Relaxed structures: LaAuZnSb2

In LaAuZnSb2, every Zn atom was replaced by Mg or Cd. Each began in the structure of LaAuZnSb2, and the atoms and the lattice relaxed within its symmetry.

LaAuZnSb2 (P3m1), relaxed in rVV10 (Quantum ESPRESSO):
{"group": "P3m1", "cell": {"a": 4.675, "c": 7.579}, "sites": [["Au", "1c", "2/3", "1/3", 0.2219], ["La", "1b", "1/3", "2/3", 0.0023], ["Sb", "1a", 0, 0, 0.2991], ["Sb", "1c", "2/3", "1/3", 0.7513], ["Zn", "1a", 0, 0, 0.6501]]}

LaAuZnSb2 (P3m1), relaxed in vdW-DF3-opt2 (Quantum ESPRESSO):
{"group": "P3m1", "cell": {"a": 4.622, "c": 7.432}, "sites": [["Au", "1c", "2/3", "1/3", 0.2199], ["La", "1b", "1/3", "2/3", 0.0019], ["Sb", "1a", 0, 0, 0.2984], ["Sb", "1c", "2/3", "1/3", 0.7514], ["Zn", "1a", 0, 0, 0.6531]]}

LaAuZnSb2 (P3m1), relaxed in r2SCAN+SOC (our DFT code):
{"group": "P3m1", "cell": {"a": 4.594, "c": 7.603}, "sites": [["Au", "1c", "2/3", "1/3", 0.2262], ["La", "1b", "1/3", "2/3", 0.0036], ["Sb", "1a", 0, 0, 0.2985], ["Sb", "1c", "2/3", "1/3", 0.7495], ["Zn", "1a", 0, 0, 0.6469]]}

LaAuZnSb2 (P3m1), relaxed in r2SCAN0 (VASP):
{"group": "P3m1", "cell": {"a": 4.589, "c": 7.57}, "sites": [["Au", "1c", "2/3", "1/3", 0.2285], ["La", "1b", "1/3", "2/3", 0.0047], ["Sb", "1a", 0, 0, 0.2957], ["Sb", "1c", "2/3", "1/3", 0.7521], ["Zn", "1a", 0, 0, 0.6436]]}

LaAuMgSb2 (P3m1), relaxed in PBEsol (our DFT code):
{"group": "P3m1", "cell": {"a": 4.639, "c": 7.827}, "sites": [["Au", "1c", "2/3", "1/3", 0.2195], ["La", "1b", "1/3", "2/3", 0.0091], ["Mg", "1a", 0, 0, 0.6392], ["Sb", "1a", 0, 0, 0.2804], ["Sb", "1c", "2/3", "1/3", 0.7764]]}

LaAuMgSb2 (P3m1), relaxed in r2SCAN+SOC (our DFT code):
{"group": "P3m1", "cell": {"a": 4.649, "c": 8.004}, "sites": [["Au", "1c", "2/3", "1/3", 0.2264], ["La", "1b", "1/3", "2/3", 0.0097], ["Mg", "1a", 0, 0, 0.6357], ["Sb", "1a", 0, 0, 0.2821], ["Sb", "1c", "2/3", "1/3", 0.7707]]}

LaAuMgSb2 (P3m1), relaxed in HSE06 (our DFT code):
{"group": "P3m1", "cell": {"a": 4.665, "c": 7.918}, "sites": [["Au", "1c", "2/3", "1/3", 0.2287], ["La", "1b", "1/3", "2/3", 0.0091], ["Mg", "1a", 0, 0, 0.6355], ["Sb", "1a", 0, 0, 0.2789], ["Sb", "1c", "2/3", "1/3", 0.7724]]}

LaAuMgSb2 (P3m1), relaxed in AM05 (SIESTA):
{"group": "P3m1", "cell": {"a": 4.687, "c": 7.815}, "sites": [["Au", "1c", "2/3", "1/3", 0.206], ["La", "1b", "1/3", "2/3", 0.0105], ["Mg", "1a", 0, 0, 0.6436], ["Sb", "1a", 0, 0, 0.283], ["Sb", "1c", "2/3", "1/3", 0.7814]]}

LaAuCdSb2 (P3m1), relaxed in PBEsol (our DFT code):
{"group": "P3m1", "cell": {"a": 4.662, "c": 7.652}, "sites": [["Au", "1c", "2/3", "1/3", 0.2115], ["Cd", "1a", 0, 0, 0.6476], ["La", "1b", "1/3", "2/3", 0.0064], ["Sb", "1a", 0, 0, 0.2835], ["Sb", "1c", "2/3", "1/3", 0.7756]]}

LaAuCdSb2 (P3m1), relaxed in rVV10 (Quantum ESPRESSO):
{"group": "P3m1", "cell": {"a": 4.752, "c": 7.867}, "sites": [["Au", "1c", "2/3", "1/3", 0.2157], ["Cd", "1a", 0, 0, 0.6438], ["La", "1b", "1/3", "2/3", 0.007], ["Sb", "1a", 0, 0, 0.2838], ["Sb", "1c", "2/3", "1/3", 0.7743]]}

LaAuCdSb2 (P3m1), relaxed in vdW-DF3-opt2 (Quantum ESPRESSO):
{"group": "P3m1", "cell": {"a": 4.7, "c": 7.739}, "sites": [["Au", "1c", "2/3", "1/3", 0.2126], ["Cd", "1a", 0, 0, 0.6459], ["La", "1b", "1/3", "2/3", 0.007], ["Sb", "1a", 0, 0, 0.2832], ["Sb", "1c", "2/3", "1/3", 0.7759]]}

LaAuCdSb2 (P3m1), relaxed in r2SCAN+SOC (our DFT code):
{"group": "P3m1", "cell": {"a": 4.673, "c": 7.889}, "sites": [["Au", "1c", "2/3", "1/3", 0.2204], ["Cd", "1a", 0, 0, 0.6405], ["La", "1b", "1/3", "2/3", 0.0078], ["Sb", "1a", 0, 0, 0.2833], ["Sb", "1c", "2/3", "1/3", 0.7726]]}

LaAuCdSb2 (P3m1), relaxed in r2SCAN0 (VASP):
{"group": "P3m1", "cell": {"a": 4.662, "c": 7.83}, "sites": [["Au", "1c", "2/3", "1/3", 0.226], ["Cd", "1a", 0, 0, 0.6382], ["La", "1b", "1/3", "2/3", 0.0074], ["Sb", "1a", 0, 0, 0.2807], ["Sb", "1c", "2/3", "1/3", 0.7724]]}

LaAuCdSb2 (P3m1), relaxed in HSE06 (our DFT code):
{"group": "P3m1", "cell": {"a": 4.69, "c": 7.832}, "sites": [["Au", "1c", "2/3", "1/3", 0.2198], ["Cd", "1a", 0, 0, 0.6405], ["La", "1b", "1/3", "2/3", 0.0074], ["Sb", "1a", 0, 0, 0.2809], ["Sb", "1c", "2/3", "1/3", 0.776]]}

LaAuCdSb2 (P3m1), relaxed in AM05 (SIESTA):
{"group": "P3m1", "cell": {"a": 4.709, "c": 7.626}, "sites": [["Au", "1c", "2/3", "1/3", 0.2002], ["Cd", "1a", 0, 0, 0.6512], ["La", "1b", "1/3", "2/3", 0.0082], ["Sb", "1a", 0, 0, 0.2855], ["Sb", "1c", "2/3", "1/3", 0.7795]]}

LaAuCdSb2 (P3m1), held on the lattice of LaAuZnSb2, relaxed in r2SCAN (our DFT code):
{"group": "P3m1", "cell": {"a": 4.607, "c": 7.582}, "sites": [["Au", "1c", "2/3", "1/3", 0.2304], ["Cd", "1a", 0, 0, 0.6428], ["La", "1b", "1/3", "2/3", 0.004], ["Sb", "1a", 0, 0, 0.2806], ["Sb", "1c", "2/3", "1/3", 0.7669]]}

LaAuCdSb2 (P3m1), held on the lattice of LaAuZnSb2, relaxed in PBEsol (our DFT code):
{"group": "P3m1", "cell": {"a": 4.586, "c": 7.365}, "sites": [["Au", "1c", "2/3", "1/3", 0.2211], ["Cd", "1a", 0, 0, 0.6509], ["La", "1b", "1/3", "2/3", 0.0025], ["Sb", "1a", 0, 0, 0.2818], ["Sb", "1c", "2/3", "1/3", 0.7684]]}

LaAuCdSb2 (P3m1), held on the lattice of LaAuZnSb2, relaxed in r2SCAN+SOC (our DFT code):
{"group": "P3m1", "cell": {"a": 4.595, "c": 7.6}, "sites": [["Au", "1c", "2/3", "1/3", 0.2276], ["Cd", "1a", 0, 0, 0.6433], ["La", "1b", "1/3", "2/3", 0.0044], ["Sb", "1a", 0, 0, 0.2823], ["Sb", "1c", "2/3", "1/3", 0.7671]]}

LaAuCdSb2 (P3m1), held on the lattice of LaAuZnSb2, relaxed in HSE06 (our DFT code):
{"group": "P3m1", "cell": {"a": 4.62, "c": 7.553}, "sites": [["Au", "1c", "2/3", "1/3", 0.2271], ["Cd", "1a", 0, 0, 0.6434], ["La", "1b", "1/3", "2/3", 0.0042], ["Sb", "1a", 0, 0, 0.2795], ["Sb", "1c", "2/3", "1/3", 0.7704]]}

LaAuCdSb2 (P3m1), held on the lattice of LaAuZnSb2, relaxed in AM05 (SIESTA):
{"group": "P3m1", "cell": {"a": 4.638, "c": 7.342}, "sites": [["Au", "1c", "2/3", "1/3", 0.2073], ["Cd", "1a", 0, 0, 0.6556], ["La", "1b", "1/3", "2/3", 0.0044], ["Sb", "1a", 0, 0, 0.285], ["Sb", "1c", "2/3", "1/3", 0.7723]]}
